Relaxed structures from a DFT study of Ta on Ga's site in GaAl7N8 (Cm)

They can include metastable forms and reference structures, such as a clean host or a free molecule. Learned potentials proposed many of the starting structures, and made any amorphous part.

A periodic cell (Al28Ga3N32Ta, charge +1, net moment 1 μB), relaxed in HSE06:
64
Lattice="-5.0094 -6.2314 -5.3961 5.0094 -6.2314 5.3961 -5.0098 -6.2314 5.3975" pbc="T T T"
Al -5.022 -7.817 -2.65
N -4.379 -9.361 -1.832
Al -2.485 -9.353 -1.798
N -4.417 -6.23 -1.827
Al -2.509 -6.229 -1.808
Al -2.485 -3.107 -1.799
N -7.002 -12.461 0.003
Al -5.029 -12.461 0.001
N -1.918 -12.462 0.016
N -6.957 -9.333 -0.005
Ga -5.007 -9.348 -0.007
N -1.909 -9.348 0.002
Al -5.003 -6.229 -0.009
N -1.959 -6.23 -0.007
Ga -0.009 -6.23 -0.008
N -1.91 -3.112 0.002
Ta -9.865 -12.465 0.057
Al -7.463 -10.862 0.929
N -4.407 -10.94 0.916
Al -2.512 -10.892 0.919
N 0.628 -10.775 0.94
N -4.392 -7.759 0.899
Al -2.501 -7.79 0.898
N 0.62 -7.798 0.917
Al -2.502 -4.67 0.898
N 0.62 -4.662 0.918
N 0.626 -1.685 0.943
N -6.904 -14.02 2.71
Al -5.002 -14.014 2.702
N -1.903 -14.028 2.705
N -6.903 -10.902 2.71
Al -5.001 -10.908 2.701
N -1.902 -10.894 2.704
Al -0.012 -10.874 2.742
Al -5.018 -7.802 2.661
N -1.889 -7.798 2.691
Al 0.011 -7.784 2.695
N -1.888 -4.661 2.691
Al 0.011 -4.676 2.695
N -4.355 -6.227 3.485
Al -2.449 -6.229 3.544
N -4.419 -15.581 3.591
Al -2.513 -15.583 3.592
N -4.383 -12.461 3.556
Al -2.487 -12.461 3.597
N -4.418 -9.34 3.591
Al -2.512 -9.339 3.591
N 0.631 -9.33 3.563
N 0.586 -6.23 3.607
Al 2.499 -6.23 3.59
Al -5.026 -15.508 5.379
N -1.894 -12.461 5.391
Al -5.027 -9.416 5.378
N -1.949 -9.357 5.391
Ga 0.002 -9.343 5.388
Al -2.497 -14.002 6.295
Al -2.497 -10.92 6.296
N 0.617 -10.931 6.295
Al -2.453 -7.829 6.325
N 0.602 -7.751 6.312
Al 2.496 -7.8 6.316
N -1.901 -14.011 8.097
N -1.901 -10.911 8.097
Al -0.009 -10.887 8.056

A periodic cell (Al28Ga3N32Ta, net moment 2 μB), relaxed in HSE06:
64
Lattice="-5.0094 -6.2314 -5.3961 5.0094 -6.2314 5.3961 -5.0098 -6.2314 5.3975" pbc="T T T"
Al -5.03 -7.821 -2.656
N -4.379 -9.366 -1.821
Al -2.487 -9.352 -1.796
N -4.421 -6.23 -1.818
Al -2.514 -6.229 -1.811
Al -2.488 -3.107 -1.795
N -7.018 -12.461 0.001
Al -5.037 -12.461 0.006
N -1.92 -12.461 0.001
Ga -5.008 -9.36 -0.004
N -6.955 -9.334 -0.007
N -1.912 -9.346 0.003
Al -0.018 -9.3 0.005
Al -5.004 -6.23 -0.009
N -1.968 -6.23 -0.005
Ga -0.016 -6.23 -0.008
Al -0.018 -3.16 0.005
N -1.912 -3.114 0.003
Al -7.494 -10.853 0.939
N -4.404 -10.943 0.925
Al -2.488 -10.916 0.9
N -4.396 -7.769 0.889
Al -2.506 -7.795 0.897
N 0.616 -7.792 0.913
Al -2.506 -4.664 0.897
N 0.616 -4.668 0.913
N 0.64 -10.728 1.005
N 0.64 -1.732 1.005
Al -5.03 -7.804 2.65
N -6.894 -14.019 2.718
Al -4.997 -14.018 2.707
N -1.914 -14.029 2.709
N -6.894 -10.903 2.718
Al -4.997 -10.905 2.708
N -1.913 -10.894 2.709
Al -0.02 -10.87 2.74
N -1.882 -7.802 2.686
Al 0.016 -7.785 2.695
N -1.883 -4.657 2.686
Al 0.015 -4.674 2.694
N -4.351 -6.229 3.381
Al -2.465 -6.23 3.529
N -4.422 -15.59 3.6
Al -2.517 -15.587 3.593
N -4.384 -12.462 3.562
Al -2.488 -12.461 3.595
N -4.423 -9.332 3.599
Al -2.517 -9.335 3.592
N 0.629 -9.325 3.576
N 0.584 -6.23 3.608
Al 2.51 -6.23 3.61
N -1.896 -12.461 5.391
N -1.945 -9.357 5.388
Ga 0.001 -9.331 5.393
Ta -4.711 -6.23 5.389
Al -2.503 -14.005 6.291
Al -2.503 -10.917 6.292
N 0.613 -10.922 6.285
Al -2.485 -7.838 6.335
Al 2.522 -7.775 6.295
N 0.606 -7.747 6.321
Al -0.021 -10.886 8.046
N -1.913 -14.016 8.087
N -1.913 -10.906 8.088

A periodic cell (Al28Ga3N32Ta, charge -1, net moment 3 μB), relaxed in HSE06:
64
Lattice="-5.0094 -6.2314 -5.3961 5.0094 -6.2314 5.3961 -5.0098 -6.2314 5.3975" pbc="T T T"
Al -5.003 -7.79 -2.673
Al -7.511 -9.352 -1.804
N -4.381 -9.347 -1.814
Al -2.495 -9.347 -1.792
N -4.418 -6.23 -1.774
Al -2.518 -6.23 -1.789
Al -2.495 -3.112 -1.792
N -6.915 -12.461 0.003
Al -4.97 -12.461 0.006
N -6.967 -9.355 -0.004
Al -0.019 -9.402 -0.007
Ga -5.021 -9.35 0.005
N -1.928 -9.343 0.011
N -1.97 -6.23 0.011
Ga -0.015 -6.23 -0.002
N -1.929 -3.117 0.01
Al -0.019 -3.057 -0.007
N -2.093 -12.461 0.073
Al -7.5 -10.901 0.934
N -4.42 -10.924 0.94
Al -2.521 -10.889 0.929
N -4.408 -7.77 0.918
Al -2.509 -7.794 0.914
N 0.602 -7.826 0.885
Al -2.509 -4.666 0.914
N 0.603 -4.633 0.885
N 0.649 -10.833 0.998
N 0.649 -1.627 0.999
N -6.899 -14.011 2.729
Al -5.005 -14.014 2.717
N -1.895 -14.026 2.718
N -6.899 -10.912 2.729
Al -5.005 -10.909 2.717
N -1.894 -10.896 2.718
Al 0.007 -10.901 2.722
Al -5.04 -7.815 2.704
N -1.842 -7.819 2.683
Al 0.047 -7.805 2.678
Al 0.047 -4.654 2.678
N -1.842 -4.64 2.683
N -4.175 -6.228 3.332
Al -2.328 -6.229 3.545
N -4.398 -15.56 3.59
N -4.381 -12.461 3.563
Al -2.484 -12.461 3.595
N -4.398 -9.363 3.59
Al -2.502 -9.338 3.593
N 0.628 -9.344 3.582
N 0.59 -6.23 3.582
Al 2.543 -6.23 3.621
Ta -4.974 -6.23 5.1
N -1.91 -12.461 5.397
Al -0.002 -12.461 5.418
N -1.958 -9.335 5.392
Ga -0.012 -9.341 5.401
Al -2.524 -14.024 6.277
Al -2.524 -10.899 6.278
N 0.601 -10.921 6.313
Al -2.491 -7.79 6.331
N 0.59 -7.767 6.336
Al 2.488 -7.802 6.325
N -1.94 -14.035 8.062
N -1.94 -10.888 8.062
Al -0.03 -10.876 8.098

A periodic cell (Al28Ga3N32Ta, charge -2, net moment 4 μB), relaxed in HSE06:
64
Lattice="-5.0094 -6.2314 -5.3961 5.0094 -6.2314 5.3961 -5.0098 -6.2314 5.3975" pbc="T T T"
Al -4.993 -7.803 -2.668
Al -7.51 -9.363 -1.816
N -4.385 -9.363 -1.81
Al -2.497 -9.361 -1.798
N -4.422 -6.241 -1.757
Al -2.521 -6.241 -1.785
Al -2.498 -3.121 -1.798
N -6.967 -9.366 -0.019
Ga -5.027 -9.351 0.011
N -1.941 -9.342 0.009
N -1.977 -6.241 0.015
Ga -0.021 -6.241 -0.005
N -1.941 -3.139 0.008
N -2.24 -12.473 0.051
Al -7.487 -10.917 0.926
N -4.439 -10.925 0.941
Al -2.538 -10.89 0.913
N 0.588 -7.852 0.867
N -4.424 -7.782 0.93
Al -2.527 -7.801 0.921
Al -2.527 -4.68 0.921
N 0.588 -4.631 0.866
N 0.688 -10.838 1.029
N 0.688 -1.644 1.03
N -6.896 -14.018 2.735
Al -5.008 -14.027 2.716
N -1.888 -14.033 2.702
N -6.896 -10.926 2.735
Al -5.007 -10.918 2.716
N -1.888 -10.912 2.703
Al 0.017 -10.911 2.728
N -1.843 -7.832 2.68
Al 0.04 -7.82 2.663
N -1.843 -4.65 2.681
Al 0.04 -4.663 2.663
Al -5.035 -7.793 2.767
N -4.177 -6.241 3.309
N -4.385 -15.556 3.577
N -4.381 -12.473 3.558
Al -2.485 -12.472 3.584
N -4.385 -9.389 3.577
Al -2.501 -9.351 3.58
N 0.624 -9.351 3.587
Al -2.37 -6.241 3.55
N 0.579 -6.241 3.55
Al 2.529 -6.241 3.593
Al -5.03 -15.698 5.369
N -1.923 -12.473 5.389
Al -0.012 -12.473 5.439
Ga -0.017 -9.364 5.407
N -1.958 -9.348 5.377
Al -5.03 -9.248 5.369
N -1.882 -6.241 5.394
Al 0.067 -6.242 5.386
Al -2.538 -14.045 6.266
Al -2.537 -10.9 6.266
N 0.585 -10.932 6.326
Al -2.478 -7.796 6.322
N 0.57 -7.789 6.338
Al 2.471 -7.824 6.309
N -1.955 -14.053 8.043
N -1.955 -10.892 8.043
Al -0.025 -10.92 8.163
Ta -0.113 -12.473 10.569

A periodic cell (Al28Ga3N32Ta, charge -4), relaxed in HSE06:
64
Lattice="-5.0094 -6.2314 -5.3961 5.0094 -6.2314 5.3961 -5.0098 -6.2314 5.3975" pbc="T T T"
Al -4.988 -7.761 -2.666
Al -7.495 -9.356 -1.827
N -4.405 -9.299 -1.771
Al -2.53 -9.306 -1.784
Al -2.529 -6.22 -1.758
N -4.429 -6.221 -1.707
Al -4.837 -12.452 -0.007
N -6.962 -9.372 -0.029
N -1.984 -9.298 0.027
N -2 -6.22 0.039
Ga -0.04 -6.221 -0.007
N -1.985 -3.144 0.028
N -6.761 -12.451 0.067
N -2.187 -12.45 0.094
Ga -5.026 -9.307 0.055
N 0.548 -7.863 0.809
N 0.547 -4.577 0.809
Al -7.475 -10.917 0.941
N -4.407 -10.894 0.947
Al -2.512 -10.869 0.917
Al -2.54 -7.768 0.977
N -4.454 -7.737 1.014
Al -2.541 -4.674 0.978
N 0.708 -10.85 1.054
N 0.709 -1.592 1.054
Al 0.131 -7.826 2.646
Al 0.129 -4.617 2.646
Al -4.994 -14.001 2.713
N -1.873 -14.008 2.711
Al -4.994 -10.903 2.714
N -1.874 -10.895 2.712
Al 0.021 -10.912 2.73
N -1.756 -7.83 2.684
N -1.76 -4.615 2.686
N -6.885 -13.977 2.756
N -6.885 -10.926 2.755
Al -5.15 -7.74 2.885
N -3.9 -6.236 3.419
N -4.348 -15.499 3.535
N -4.349 -9.404 3.537
N 0.603 -6.221 3.544
N -4.378 -12.452 3.553
Al -2.486 -12.452 3.58
N 0.606 -9.375 3.627
Al 2.481 -9.366 3.613
Al -2.485 -9.315 3.569
Al -2.133 -6.223 3.607
Al 2.75 -6.221 3.575
Al -5.069 -15.814 5.287
Al -5.071 -9.09 5.288
N -1.948 -12.451 5.389
N -1.952 -9.3 5.367
Al -0.036 -12.452 5.495
Ga -0.015 -9.366 5.452
Al -2.596 -14.059 6.221
Al -2.596 -10.844 6.222
Al -2.465 -7.754 6.337
N 0.603 -7.779 6.342
Al 2.499 -7.801 6.312
N 0.555 -10.938 6.414
N -2.105 -14.137 7.974
N -2.106 -10.766 7.975
Al -0.145 -10.931 8.284
Ta 0.001 -12.452 10.346

A periodic cell (Al28Ga3N32Ta, charge -3, net moment 5 μB), relaxed in HSE06:
64
Lattice="-5.0094 -6.2314 -5.3961 5.0094 -6.2314 5.3961 -5.0098 -6.2314 5.3975" pbc="T T T"
Al -5.019 -7.731 -2.767
Al -7.523 -9.376 -1.798
N -4.398 -9.328 -1.846
Al -2.511 -9.343 -1.81
Al -2.512 -6.241 -1.787
Al -2.511 -3.139 -1.81
N -4.405 -6.241 -1.747
Al -0.027 -9.472 -0.022
N -6.933 -9.356 -0.023
Ga -5.002 -9.321 -0.006
N -1.956 -9.307 0.003
N -1.968 -6.241 0.017
Ga -0.018 -6.241 -0.006
N -1.956 -3.175 0.003
Al -0.027 -3.011 -0.022
Al -7.413 -10.932 0.905
Al -2.506 -10.888 0.91
N 0.586 -7.853 0.86
Al -2.537 -7.785 0.93
Al -2.537 -4.697 0.93
N 0.586 -4.629 0.86
N -4.426 -10.876 0.953
N 0.787 -10.805 0.975
N -4.427 -7.757 0.959
N 0.787 -1.678 0.975
Al -0.01 -10.983 2.629
N -1.928 -14.057 2.732
N -6.875 -14.014 2.736
Al -4.992 -14.044 2.717
N -6.875 -10.931 2.736
Al -4.992 -10.901 2.717
N -1.928 -10.888 2.732
N -1.864 -7.823 2.688
Al 0.019 -7.836 2.654
N -1.864 -4.659 2.689
Al 0.018 -4.647 2.654
Al -5.035 -7.756 2.803
N -4.204 -6.241 3.464
N 0.557 -6.241 3.483
Al 2.487 -6.241 3.537
N -4.402 -15.584 3.592
N -4.382 -12.473 3.555
Al -2.49 -12.473 3.58
N -4.402 -9.361 3.592
N 0.611 -9.386 3.551
Al -2.514 -9.337 3.599
Al -2.383 -6.241 3.607
N -1.926 -12.473 5.391
Al -0.012 -12.473 5.434
N -1.924 -9.358 5.373
Ga 0.007 -9.393 5.39
N -1.761 -6.241 5.399
Al 0.229 -6.241 5.381
N 2.529 -6.241 5.372
Ta 4.699 -6.241 5.389
Al -2.535 -14.055 6.259
Al -2.535 -10.89 6.259
Al -2.404 -7.782 6.301
N 0.583 -7.838 6.349
Al 2.503 -7.826 6.306
N 0.582 -10.957 6.355
N -1.952 -14.058 8.038
N -1.952 -10.887 8.038
Al -0.026 -10.957 8.199

A periodic cell (Al28Ga3N32Ta, charge -2, net moment 2 μB), relaxed in HSE06:
64
Lattice="-5.0094 -6.2314 -5.3961 5.0094 -6.2314 5.3961 -5.0098 -6.2314 5.3975" pbc="T T T"
Al -5.002 -7.795 -2.665
Al -7.516 -9.372 -1.816
Al -2.505 -9.361 -1.786
N -4.388 -9.349 -1.794
Al -2.532 -6.251 -1.779
Al -2.527 -3.146 -1.801
N -4.431 -6.245 -1.743
N -6.876 -12.474 0.014
N -6.977 -9.378 -0.022
Al -0.028 -9.428 -0.009
Ga -5.031 -9.345 0.032
N -1.944 -9.349 0.019
N -1.989 -6.246 0.02
Ga -0.032 -6.213 -0.007
N -1.967 -3.144 0.005
N -2.109 -12.461 0.074
Al -7.518 -10.921 0.927
N -4.423 -10.937 0.929
Al -2.525 -10.902 0.931
Al -2.541 -7.802 0.941
N 0.568 -7.83 0.856
Al -2.523 -4.681 0.92
N 0.574 -4.597 0.855
N 0.646 -10.836 1.014
N -4.445 -7.775 0.986
N 0.672 -1.6 1.031
N -6.898 -14.026 2.738
Al -5.008 -14.027 2.715
N -1.897 -14.041 2.712
N -6.908 -10.946 2.727
Al -5.01 -10.946 2.701
N -1.889 -10.919 2.715
Al 0.004 -10.925 2.721
N -1.829 -7.833 2.688
Al 0.062 -7.821 2.665
N -1.821 -4.643 2.673
Al 0.062 -4.647 2.659
Al -5.116 -7.832 2.844
N -4.1 -6.174 3.332
N -4.367 -9.447 3.547
N -4.405 -15.564 3.584
N -4.388 -12.486 3.559
Al -2.493 -12.475 3.587
Al -2.499 -9.359 3.584
N 0.602 -9.367 3.588
Al 2.587 -6.279 3.608
Al -2.284 -6.231 3.557
N 0.596 -6.237 3.562
Ta -4.984 -6.28 5.019
Al -5.058 -9.169 5.309
N -1.931 -12.471 5.392
Ga -0.019 -9.356 5.404
N -1.96 -9.339 5.389
Al 0.069 -6.242 5.388
Al -0.02 -12.48 5.453
Al -2.562 -14.05 6.243
Al -2.557 -10.895 6.262
N 0.582 -10.93 6.327
Al -2.486 -7.793 6.334
N 0.589 -7.782 6.335
Al 2.492 -7.811 6.309
N -2.035 -14.102 8.006
N -1.964 -10.891 8.046
Al -0.045 -10.889 8.113

A periodic cell (Al28Ga3N32Ta, charge +2), relaxed in DD-RSH-CAM:
64
Lattice="-5.0094 -6.2314 -5.3961 5.0094 -6.2314 5.3961 -5.0098 -6.2314 5.3975" pbc="T T T"
Al -5.019 -7.804 -2.635
N -4.379 -9.354 -1.839
Al -2.486 -9.347 -1.803
N -4.415 -6.23 -1.811
Al -2.505 -6.23 -1.802
Al -2.486 -3.113 -1.803
N -6.958 -12.461 0.003
Al -5.01 -12.461 0.002
N -6.963 -9.342 -0.003
Ga -5.007 -9.345 -0.009
N -1.901 -9.347 0.001
Al -5.005 -6.23 0
N -1.952 -6.23 -0.006
N -1.901 -3.112 0.001
Al -7.443 -10.879 0.921
N -4.4 -10.939 0.918
Al -2.526 -10.854 0.933
N 0.615 -10.863 0.921
N -4.391 -7.757 0.909
Al -2.499 -7.781 0.898
N 0.62 -7.813 0.925
Al -2.499 -4.678 0.898
N 0.62 -4.646 0.925
N 0.615 -1.596 0.921
N -6.905 -14.018 2.704
Al -5.001 -14.006 2.705
N -1.896 -14.025 2.701
N -6.905 -10.904 2.704
Al -5.001 -10.916 2.706
N -1.896 -10.897 2.7
Al -5.019 -7.834 2.652
N -1.898 -7.793 2.695
Al 0.005 -7.791 2.696
N -1.898 -4.666 2.695
Al 0.005 -4.668 2.696
Al -0.009 -10.886 2.761
N -4.384 -6.23 3.548
Al 2.473 -6.23 3.537
N -4.417 -15.579 3.595
Al -2.511 -15.582 3.594
N -4.382 -12.461 3.56
Al -2.491 -12.461 3.601
N -4.417 -9.344 3.595
Al -2.51 -9.34 3.594
N 0.631 -9.337 3.558
Al -2.42 -6.23 3.564
N 0.588 -6.23 3.602
Al -5.018 -15.512 5.378
Ga -5.012 -12.461 5.394
N -1.898 -12.461 5.395
Al -5.018 -9.41 5.378
N -1.954 -9.349 5.393
Ga 0.002 -9.345 5.387
Ta -4.96 -6.23 5.392
N 3.115 -6.23 5.395
Al -2.499 -14.009 6.291
Al -2.499 -10.913 6.292
N 0.619 -10.934 6.305
Al -2.433 -7.812 6.317
N 0.61 -7.752 6.314
Al 2.484 -7.837 6.329
Al -0.01 -10.857 8.048
N -1.896 -14.013 8.095
N -1.896 -10.909 8.096

A periodic cell (Al28Ga3N32Ta, charge +1, net moment 1 μB), relaxed in DD-RSH-CAM:
64
Lattice="-5.0094 -6.2314 -5.3961 5.0094 -6.2314 5.3961 -5.0098 -6.2314 5.3975" pbc="T T T"
Al -5.021 -7.818 -2.651
N -4.377 -9.361 -1.834
Al -2.484 -9.352 -1.799
N -4.416 -6.23 -1.827
Al -2.508 -6.229 -1.808
Al -2.484 -3.107 -1.8
N -7.006 -12.461 0.004
Al -5.029 -12.461 0.002
N -1.926 -12.462 0.016
N -6.958 -9.333 -0.005
Ga -5.005 -9.347 -0.007
N -1.91 -9.347 0.001
Al -0.015 -9.278 -0.017
Al -5.003 -6.229 -0.008
N -1.96 -6.23 -0.008
Al -0.016 -3.183 -0.017
N -1.91 -3.113 0.001
Ta -9.872 -12.465 0.055
Al -7.465 -10.86 0.929
N -4.407 -10.942 0.918
Al -2.513 -10.89 0.92
N 0.626 -10.779 0.938
N -4.391 -7.757 0.901
Al -2.502 -7.789 0.898
N 0.621 -7.8 0.918
Al -2.502 -4.671 0.898
N 0.621 -4.659 0.918
N 0.624 -1.682 0.941
N -6.903 -14.02 2.709
Al -5.001 -14.013 2.702
N -1.902 -14.028 2.704
N -6.903 -10.902 2.709
Al -5.001 -10.909 2.701
N -1.901 -10.894 2.704
Al -0.011 -10.873 2.742
Al -5.016 -7.802 2.661
N -1.888 -7.798 2.691
Al 0.011 -7.785 2.694
N -1.887 -4.661 2.691
Al 0.011 -4.675 2.695
N -4.354 -6.228 3.486
Al -2.449 -6.229 3.543
N -4.418 -15.58 3.592
Al -2.512 -15.583 3.592
N -4.382 -12.461 3.554
Al -2.486 -12.461 3.597
N -4.418 -9.341 3.592
Al -2.512 -9.339 3.591
N 0.632 -9.33 3.561
N 0.585 -6.23 3.607
Al 2.498 -6.23 3.588
Ga -5.016 -12.461 5.39
N -1.895 -12.461 5.391
N -1.949 -9.357 5.391
Ga 0.004 -9.344 5.389
Al -2.497 -14.003 6.296
Al -2.497 -10.919 6.296
N 0.618 -10.933 6.297
Al -2.455 -7.831 6.325
Al 2.495 -7.802 6.316
N 0.602 -7.749 6.314
N -1.899 -14.011 8.097
N -1.899 -10.911 8.097
Al -0.007 -10.888 8.057

A periodic cell (Al28Ga3N32Ta, net moment 2 μB), relaxed in DD-RSH-CAM:
64
Lattice="-5.0094 -6.2314 -5.3961 5.0094 -6.2314 5.3961 -5.0098 -6.2314 5.3975" pbc="T T T"
Al -5.027 -7.823 -2.657
N -4.378 -9.367 -1.823
Al -2.486 -9.352 -1.796
N -4.42 -6.23 -1.819
Al -2.513 -6.229 -1.81
Al -2.486 -3.107 -1.796
N -7.026 -12.461 0.001
Al -5.039 -12.461 0.007
N -1.939 -12.461 0.001
Ga -5.006 -9.358 -0.005
N -6.955 -9.333 -0.008
N -1.912 -9.345 0.003
Al -0.016 -9.3 0.007
Al -5.003 -6.23 -0.009
N -1.968 -6.23 -0.005
Ga -0.013 -6.23 -0.007
Al -0.016 -3.16 0.007
N -1.912 -3.114 0.002
Al -7.495 -10.85 0.94
N -4.406 -10.945 0.926
Al -2.491 -10.914 0.901
N -4.394 -7.767 0.889
Al -2.506 -7.794 0.897
N 0.617 -7.793 0.915
Al -2.506 -4.665 0.897
N 0.617 -4.666 0.915
N 0.642 -10.727 1.005
N 0.643 -1.733 1.005
Al -5.027 -7.802 2.649
N -6.894 -14.019 2.718
Al -4.997 -14.017 2.708
N -1.911 -14.028 2.709
N -6.893 -10.903 2.718
Al -4.997 -10.906 2.708
N -1.911 -10.894 2.709
Al -0.018 -10.868 2.739
N -1.882 -7.802 2.686
Al 0.016 -7.786 2.695
N -1.882 -4.657 2.686
Al 0.015 -4.674 2.694
N -4.349 -6.229 3.38
Al -2.465 -6.229 3.526
N -4.421 -15.59 3.6
Al -2.516 -15.586 3.592
N -4.382 -12.462 3.56
Al -2.486 -12.461 3.594
N -4.422 -9.332 3.599
Al -2.516 -9.336 3.592
N 0.631 -9.324 3.574
N 0.582 -6.23 3.609
Al 2.507 -6.23 3.607
N -1.897 -12.461 5.391
N -1.946 -9.358 5.388
Ga 0.003 -9.333 5.392
Ta -4.727 -6.23 5.389
Al -2.503 -14.006 6.292
Al -2.503 -10.917 6.292
N 0.615 -10.925 6.285
Al -2.486 -7.841 6.336
Al 2.518 -7.777 6.297
N 0.603 -7.746 6.322
Al -0.018 -10.888 8.045
N -1.91 -14.017 8.087
N -1.911 -10.906 8.088

A periodic cell (Al28Ga3N32Ta, charge -1, net moment 3 μB), relaxed in DD-RSH-CAM:
64
Lattice="-5.0094 -6.2314 -5.3961 5.0094 -6.2314 5.3961 -5.0098 -6.2314 5.3975" pbc="T T T"
Al -5.002 -7.792 -2.673
Al -7.514 -9.351 -1.801
N -4.38 -9.35 -1.815
Al -2.494 -9.347 -1.792
N -4.42 -6.23 -1.772
Al -2.52 -6.23 -1.787
Al -2.494 -3.113 -1.792
N -6.913 -12.461 0.003
Al -4.964 -12.461 0.006
N -6.966 -9.355 -0.003
Ga -5.019 -9.351 0.003
Al -0.015 -9.4 -0.002
N -1.926 -9.342 0.012
Al -5.009 -6.23 0.024
N -1.968 -6.23 0.012
Ga -0.012 -6.23 -0.003
N -1.926 -3.118 0.012
Al -0.015 -3.059 -0.002
N -2.097 -12.461 0.067
Al -7.504 -10.899 0.935
N -4.419 -10.924 0.941
Al -2.519 -10.895 0.926
N -4.41 -7.771 0.918
Al -2.512 -7.793 0.912
N 0.601 -7.826 0.888
Al -2.511 -4.667 0.912
N 0.601 -4.634 0.888
N 0.65 -10.822 1.006
N 0.65 -1.637 1.006
N -6.896 -14.01 2.729
Al -5.003 -14.011 2.716
N -1.895 -14.028 2.719
N -6.896 -10.913 2.729
Al -5.003 -10.911 2.716
N -1.895 -10.894 2.719
Al 0.008 -10.899 2.723
Al -5.037 -7.813 2.698
N -1.846 -7.819 2.682
Al 0.044 -7.807 2.678
Al 0.044 -4.653 2.678
N -1.846 -4.641 2.682
N -4.181 -6.229 3.327
Al -2.336 -6.23 3.544
N -4.402 -15.561 3.589
N -4.38 -12.461 3.563
Al -2.484 -12.461 3.593
N -4.402 -9.362 3.589
Al -2.504 -9.339 3.595
N 0.63 -9.341 3.58
N 0.588 -6.23 3.578
Al 2.54 -6.23 3.622
Ta -4.962 -6.23 5.101
N -1.909 -12.461 5.397
N -1.957 -9.336 5.393
Ga -0.009 -9.339 5.398
Al -2.526 -14.025 6.278
Al -2.526 -10.897 6.278
N 0.6 -10.919 6.313
Al -2.495 -7.792 6.331
N 0.59 -7.767 6.337
Al 2.491 -7.796 6.322
N -1.937 -14.034 8.062
N -1.937 -10.889 8.062
Al -0.027 -10.877 8.093

A periodic cell (Al28Ga3N32Ta, charge -2, net moment 4 μB), relaxed in DD-RSH-CAM:
64
Lattice="-5.0094 -6.2314 -5.3961 5.0094 -6.2314 5.3961 -5.0098 -6.2314 5.3975" pbc="T T T"
Al -4.991 -7.805 -2.67
Al -7.513 -9.362 -1.814
N -4.386 -9.364 -1.811
Al -2.499 -9.361 -1.798
N -4.424 -6.241 -1.757
Al -2.523 -6.241 -1.784
Al -2.499 -3.122 -1.798
N -2.235 -12.473 0.049
N -6.967 -9.366 -0.019
Ga -5.025 -9.351 0.01
N -1.943 -9.341 0.01
Al -5.018 -6.241 0.046
N -1.976 -6.241 0.015
Ga -0.018 -6.241 -0.007
N -1.943 -3.141 0.01
Al -7.491 -10.917 0.926
N -4.437 -10.925 0.942
Al -2.538 -10.895 0.912
N -4.425 -7.783 0.931
Al -2.53 -7.799 0.921
N 0.587 -7.85 0.869
Al -2.53 -4.683 0.921
N 0.587 -4.633 0.869
N 0.689 -10.828 1.032
N 0.689 -1.654 1.032
N -6.895 -14.018 2.734
Al -5.006 -14.026 2.714
N -1.888 -14.034 2.703
N -6.895 -10.927 2.734
Al -5.006 -10.919 2.714
N -1.888 -10.911 2.703
Al 0.018 -10.909 2.726
N -1.845 -7.831 2.681
Al 0.037 -7.821 2.663
N -1.845 -4.651 2.681
Al 0.038 -4.662 2.663
Al -5.034 -7.789 2.767
N -4.178 -6.241 3.309
N 0.58 -6.241 3.548
N -4.388 -15.557 3.575
N -4.381 -12.473 3.555
Al -2.485 -12.472 3.582
N -4.388 -9.388 3.575
Al -2.503 -9.351 3.582
N 0.624 -9.35 3.585
Al -2.374 -6.241 3.552
Al 2.53 -6.241 3.594
Al -5.029 -15.695 5.371
N -1.922 -12.473 5.388
Ga -0.016 -9.363 5.406
Al -5.029 -9.25 5.371
N -1.957 -9.348 5.377
N -1.876 -6.241 5.396
Al 0.073 -6.241 5.387
Al -2.539 -14.046 6.265
Al -2.54 -10.899 6.265
N 0.584 -10.931 6.327
Al -2.481 -7.797 6.322
N 0.572 -7.789 6.338
Al 2.471 -7.819 6.308
N -1.956 -14.055 8.041
N -1.956 -10.89 8.041
Al -0.025 -10.925 8.164
Ta -0.1 -12.473 10.576

A periodic cell (Al28Ga3N32Ta, charge -3, net moment 5 μB), relaxed in DD-RSH-CAM:
64
Lattice="-5.0094 -6.2314 -5.3961 5.0094 -6.2314 5.3961 -5.0098 -6.2314 5.3975" pbc="T T T"
Al -5.017 -7.735 -2.765
Al -7.523 -9.375 -1.798
N -4.397 -9.333 -1.845
Al -2.51 -9.345 -1.81
Al -2.512 -6.241 -1.787
Al -2.51 -3.137 -1.81
N -4.404 -6.241 -1.749
Al -0.024 -9.467 -0.021
N -6.935 -9.355 -0.023
Ga -5.002 -9.323 -0.006
N -1.956 -9.309 0.004
N -1.968 -6.241 0.017
Ga -0.016 -6.241 -0.007
N -1.956 -3.173 0.004
Al -0.023 -3.015 -0.021
Al -7.418 -10.929 0.906
Al -2.51 -10.891 0.909
N 0.588 -7.852 0.864
Al -2.536 -7.785 0.929
Al -2.536 -4.697 0.929
N 0.588 -4.631 0.864
N -4.426 -10.879 0.955
N 0.785 -10.795 0.981
N -4.425 -7.757 0.955
N 0.785 -1.687 0.981
Al -0.008 -10.979 2.631
N -1.927 -14.057 2.73
N -6.874 -14.015 2.736
Al -4.993 -14.044 2.717
N -6.874 -10.93 2.736
Al -4.993 -10.901 2.717
N -1.927 -10.888 2.73
N -1.865 -7.823 2.688
Al 0.017 -7.834 2.655
N -1.865 -4.659 2.689
Al 0.017 -4.649 2.655
Al -5.032 -7.757 2.798
N -4.205 -6.241 3.453
N 0.556 -6.241 3.486
Al 2.483 -6.241 3.54
N -4.402 -15.584 3.592
N -4.381 -12.473 3.553
Al -2.489 -12.473 3.579
N -4.402 -9.362 3.592
N 0.613 -9.381 3.551
Al -2.513 -9.339 3.598
Al -2.388 -6.241 3.605
N -1.925 -12.473 5.389
Al -0.009 -12.473 5.433
N -1.925 -9.358 5.373
Ga 0.007 -9.39 5.391
N -1.768 -6.241 5.399
Al 0.225 -6.241 5.383
N 2.528 -6.241 5.372
Ta 4.704 -6.241 5.389
Al -2.534 -14.055 6.26
Al -2.534 -10.89 6.26
Al -2.409 -7.784 6.302
Al 2.5 -7.822 6.305
N 0.584 -10.957 6.351
N 0.583 -7.835 6.351
N -1.95 -14.056 8.038
N -1.95 -10.889 8.038
Al -0.023 -10.956 8.194
